Relaxed structures: P2/c InNbO4(11-1) on P63mc CdSe(10-10)

2 cells of InNbO4(11-1) on 3 of CdSe(10-10), with [101] along [0001]; the film is strained by +1.1% and −4.8% in the plane and +1.9% along its normal. The learned potential PET-MAD placed the film on the substrate, for up to three pairs of terminations. DFT then relaxed up to 6 Å on each side of the interface, with the rest of the substrate held and the rest of the film rigid, and the same atoms of each slab alone.

The interface (36 Cd, 24 In, 24 Nb, 96 O and 36 Se atoms), relaxed in r2SCAN+rVV10:
216
Lattice="0 7.0487 0 -12.9854 0 0 0 0 53.76" pbc="T T F"
Se -10.822 4.154 7.174
Se -6.494 4.154 7.174
Se -2.165 4.154 7.174
Cd -10.818 6.536 8.011
Cd -6.49 6.536 8.011
Cd -2.161 6.536 8.011
Cd -8.657 3.524 8.523
Cd -4.328 3.524 8.523
Cd 0 3.524 8.523
Se -8.656 0.805 8.642
Se -4.327 0.805 8.642
Se 0.001 0.805 8.642
Se -8.658 4.354 11.076
Se -4.329 4.354 11.076
Se -0.001 4.354 11.076
Cd -8.656 7.003 11.162
Cd -4.328 7.003 11.162
Cd 0.001 7.003 11.162
Se -10.821 0.87 12.354
Se -6.493 0.87 12.354
Se -2.164 0.87 12.354
Cd -10.821 3.523 12.354
Cd -6.493 3.523 12.354
Cd -2.164 3.523 12.354
Se -10.821 4.394 14.853
Se -6.493 4.394 14.853
Se -2.164 4.394 14.853
Cd -10.821 7.047 14.853
Cd -6.493 7.047 14.853
Cd -2.164 7.047 14.853
Se -8.657 0.87 16.102
Se -4.329 0.87 16.102
Se 0 0.87 16.102
Cd -8.657 3.523 16.102
Cd -4.329 3.523 16.102
Cd 0 3.523 16.102
Se -8.657 4.394 18.602
Se -4.329 4.394 18.602
Se 0 4.394 18.602
Cd -8.657 7.047 18.602
Cd -4.329 7.047 18.602
Cd 0 7.047 18.602
Se -10.821 0.87 19.851
Se -6.493 0.87 19.851
Se -2.164 0.87 19.851
Cd -10.821 3.523 19.851
Cd -6.493 3.523 19.851
Cd -2.164 3.523 19.851
Se -10.821 4.394 22.35
Se -6.493 4.394 22.35
Se -2.164 4.394 22.35
Cd -10.821 7.047 22.35
Cd -6.493 7.047 22.35
Cd -2.164 7.047 22.35
Se -8.659 0.876 23.526
Se 0 0.936 23.45
Cd -8.652 3.514 23.554
Cd -4.336 3.457 23.59
Cd 0 3.573 23.598
Se -4.301 0.813 23.772
Cd -0.021 6.997 25.838
Cd -8.689 6.971 25.965
Se -8.703 4.327 26.06
Se -12.969 4.393 26.098
Se -4.563 4.526 26.073
Cd -4.112 0.146 26.491
Cd -2.332 3.553 26.858
Se -10.894 0.591 27.162
Cd -10.807 3.235 27.165
Cd -6.618 3.227 27.151
Se -6.609 0.648 27.319
Se -1.775 1.094 27.367
O -9.174 2.495 28.951
O -2.565 3.632 29.104
O -2.753 6.206 29.123
O -11.048 4.444 29.241
O -4.488 1.27 29.325
O -8.757 6.717 29.443
O -6.675 3.062 29.61
In -10.93 6.536 29.721
O -5.161 5.279 29.812
Nb -7.828 1.318 29.852
In -4.5 3.262 29.93
O -0.162 6.306 29.873
O -11.553 1.591 30.044
In -0.723 1.367 30.083
Nb -1.506 4.919 30.089
Nb -10.409 3.079 30.34
In -7.222 5.139 30.275
Nb -4.054 6.845 30.297
O -6.621 0.196 30.84
O -0.493 3.433 30.753
O -2.511 1.079 31.115
O -9.014 4.533 31.097
O -8.958 1.795 31.312
O -2.72 5.276 31.431
O -10.918 6.368 31.945
O -4.416 2.904 32.006
O -10.924 3.501 32.218
O -4.396 0.053 32.275
O -0.031 1.137 32.38
O -6.488 4.734 32.363
Nb -9.567 5.039 32.933
Nb -3.049 1.494 32.962
In -12.832 3.199 32.955
O -0.347 5.317 33.031
In -6.291 6.806 33.019
O -6.84 1.847 33.134
O -8.441 6.539 33.172
O -1.96 3.009 33.261
In -8.972 1.586 33.402
Nb -5.734 3.334 33.389
Nb -12.225 6.817 33.354
In -2.468 5.096 33.47
O -8.785 3.66 33.943
O -2.267 0.124 33.973
O -10.864 1.242 34.153
O -4.387 4.796 34.169
O -4.4 1.954 34.326
O -10.888 5.454 34.315
O -12.702 3.045 35.111
O -6.21 6.57 35.111
O -12.763 0.19 35.27
O -6.27 3.714 35.27
O -8.329 1.321 35.513
O -1.836 4.846 35.513
Nb -11.373 1.648 36.042
Nb -4.88 5.173 36.042
In -8.136 3.38 36.092
In -1.643 6.904 36.092
O -2.152 1.952 36.183
O -8.645 5.476 36.183
O -10.273 3.143 36.344
O -3.78 6.668 36.344
In -4.288 1.715 36.433
In -10.781 5.24 36.433
Nb -1.051 3.447 36.483
Nb -7.544 6.972 36.483
O -10.592 0.25 37.011
O -4.099 3.774 37.011
O -6.155 1.381 37.255
O -12.648 4.905 37.255
O -12.708 2.05 37.415
O -6.215 5.574 37.415
O -7.994 3.2 38.2
O -1.502 6.724 38.2
O -8.055 0.344 38.36
O -1.562 3.869 38.36
O -3.62 1.476 38.603
O -10.113 5 38.603
Nb -6.665 1.803 39.132
Nb -0.172 5.327 39.132
In -9.92 0.01 39.182
In -3.428 3.534 39.182
O -10.429 2.107 39.273
O -3.937 5.631 39.273
O -5.564 3.298 39.434
O -12.057 6.822 39.434
In -12.565 1.87 39.523
In -6.073 5.394 39.523
Nb -2.836 0.077 39.573
Nb -9.328 3.602 39.573
O -5.884 0.405 40.101
O -12.377 3.929 40.101
O -1.447 1.535 40.345
O -7.939 5.06 40.345
O -8 2.204 40.505
O -1.507 5.728 40.505
O -3.286 3.354 41.29
O -9.779 6.879 41.29
O -3.346 0.499 41.45
O -9.839 4.023 41.45
O -11.893 1.622 41.676
O -5.4 5.147 41.676
In -5.232 0.187 42.187
Nb -1.989 1.98 42.212
In -11.725 3.711 42.187
Nb -8.482 5.504 42.212
O -5.749 2.28 42.389
O -12.242 5.804 42.389
O -0.854 3.442 42.536
O -7.346 6.967 42.536
In -7.906 2.003 42.631
In -1.413 5.527 42.631
Nb -11.116 0.252 42.694
Nb -4.623 3.776 42.694
O -1.223 0.554 43.169
O -7.715 4.078 43.169
O -9.758 1.656 43.476
O -3.265 5.18 43.476
O -3.295 2.348 43.612
O -9.787 5.872 43.612
O -11.551 3.483 44.25
O -5.058 7.008 44.25
O -11.65 0.594 44.585
O -5.157 4.118 44.585
O -7.287 1.776 44.817
O -0.794 5.301 44.817
In -0.603 0.369 45.237
In -7.095 3.893 45.237
Nb -10.202 2.013 45.467
Nb -3.709 5.537 45.467
Nb -6.209 0.393 45.62
Nb -12.701 3.918 45.62
In -3.24 2.162 45.75
O -1.052 2.392 45.727
In -9.733 5.687 45.75
O -7.545 5.916 45.727
O -2.619 0.099 45.821
O -9.112 3.623 45.821
O -9.524 0.608 46.385
O -3.032 4.132 46.385
O -5.159 1.671 46.499
O -11.652 5.195 46.499
O -11.572 2.488 46.597
O -5.079 6.013 46.597

The strained slab of P2/c InNbO4(11-1) alone (24 In, 24 Nb and 96 O atoms), relaxed in r2SCAN+rVV10:
144
Lattice="0 7.0487 0 -12.9854 0 0 0 0 30.72" pbc="T T F"
O -9.102 2.772 6.562
O -2.61 6.298 6.562
O -9.021 0.065 6.668
O -2.529 3.59 6.668
O -4.653 1.133 6.785
O -11.145 4.657 6.785
O -11.549 1.65 7.354
O -6.634 2.877 7.442
In -4.446 3.104 7.421
O -5.056 5.175 7.354
O -0.141 6.403 7.442
In -10.938 6.628 7.421
Nb -7.973 1.356 7.528
Nb -1.481 4.881 7.528
Nb -10.469 3.251 7.704
Nb -3.977 6.776 7.704
In -0.597 1.377 7.916
In -7.09 4.9 7.916
O -0.411 3.489 8.342
O -6.904 7.012 8.342
O -2.543 1.16 8.573
O -9.036 4.684 8.573
O -9.12 1.789 8.905
O -2.628 5.314 8.905
O -4.401 2.925 9.556
O -10.894 6.449 9.557
O -4.428 0.08 9.697
O -10.921 3.604 9.697
O -12.981 1.183 9.984
O -6.488 4.707 9.984
Nb -3.07 1.487 10.464
In -12.784 3.26 10.527
Nb -9.563 5.011 10.464
In -6.292 6.784 10.527
O -6.84 1.823 10.63
O -0.348 5.347 10.63
O -1.951 2.989 10.775
O -8.444 6.513 10.775
In -8.965 1.552 10.973
Nb -5.714 3.29 10.956
In -2.472 5.077 10.973
Nb -12.206 6.814 10.956
O -2.294 0.116 11.481
O -8.787 3.64 11.481
O -10.862 1.265 11.719
O -4.37 4.79 11.719
O -4.396 1.929 11.868
O -10.889 5.453 11.868
O -12.696 3.053 12.661
O -6.204 6.577 12.661
O -12.757 0.197 12.82
O -6.264 3.721 12.82
O -8.322 1.329 13.064
O -1.83 4.853 13.064
Nb -11.367 1.656 13.592
In -8.13 3.387 13.642
Nb -4.874 5.18 13.592
In -1.637 6.911 13.642
O -2.146 1.959 13.733
O -8.639 5.484 13.733
O -10.266 3.151 13.894
O -3.774 6.675 13.894
In -4.282 1.723 13.983
Nb -1.045 3.454 14.034
In -10.775 5.247 13.983
Nb -7.537 6.979 14.034
O -10.586 0.257 14.562
O -4.093 3.782 14.562
O -6.149 1.388 14.806
O -12.641 4.912 14.806
O -12.702 2.057 14.965
O -6.209 5.581 14.965
O -7.988 3.207 15.751
O -1.495 6.731 15.751
O -8.048 0.351 15.91
O -1.556 3.876 15.91
O -3.614 1.483 16.154
O -10.107 5.007 16.154
In -9.914 0.017 16.732
Nb -6.659 1.81 16.682
In -3.421 3.541 16.732
Nb -0.166 5.334 16.682
O -10.423 2.114 16.823
O -3.93 5.638 16.823
O -5.558 3.305 16.984
O -12.051 6.83 16.984
Nb -2.829 0.085 17.124
In -12.559 1.877 17.073
Nb -9.322 3.609 17.124
In -6.066 5.402 17.073
O -5.878 0.412 17.651
O -12.37 3.936 17.651
O -1.44 1.542 17.895
O -7.933 5.067 17.895
O -7.994 2.211 18.055
O -1.501 5.736 18.055
O -3.28 3.362 18.841
O -9.773 6.886 18.841
O -3.34 0.506 19
O -9.833 4.03 19
O -11.886 1.63 19.227
O -5.394 5.154 19.227
In -5.226 0.194 19.737
In -11.719 3.719 19.737
Nb -1.983 1.987 19.762
Nb -8.476 5.511 19.762
O -5.743 2.287 19.939
O -12.236 5.811 19.939
O -0.847 3.45 20.087
O -7.34 6.974 20.087
Nb -11.109 0.259 20.244
In -7.9 2.01 20.181
Nb -4.617 3.783 20.244
In -1.407 5.535 20.181
O -1.216 0.561 20.72
O -7.709 4.086 20.72
O -9.752 1.663 21.027
O -3.259 5.187 21.027
O -3.289 2.355 21.162
O -9.781 5.879 21.162
O -11.544 3.49 21.8
O -5.052 7.015 21.8
O -11.643 0.601 22.135
O -5.151 4.125 22.135
O -7.281 1.784 22.367
O -0.788 5.308 22.367
In -0.596 0.376 22.787
In -7.089 3.901 22.787
Nb -10.195 2.02 23.017
Nb -3.703 5.545 23.017
Nb -6.203 0.4 23.17
Nb -12.695 3.925 23.17
In -3.234 2.17 23.3
O -1.046 2.399 23.277
In -9.727 5.694 23.3
O -7.539 5.924 23.277
O -2.613 0.106 23.371
O -9.106 3.63 23.371
O -9.518 0.615 23.935
O -3.026 4.14 23.935
O -5.153 1.678 24.049
O -11.646 5.202 24.049
O -11.566 2.496 24.147
O -5.073 6.02 24.147
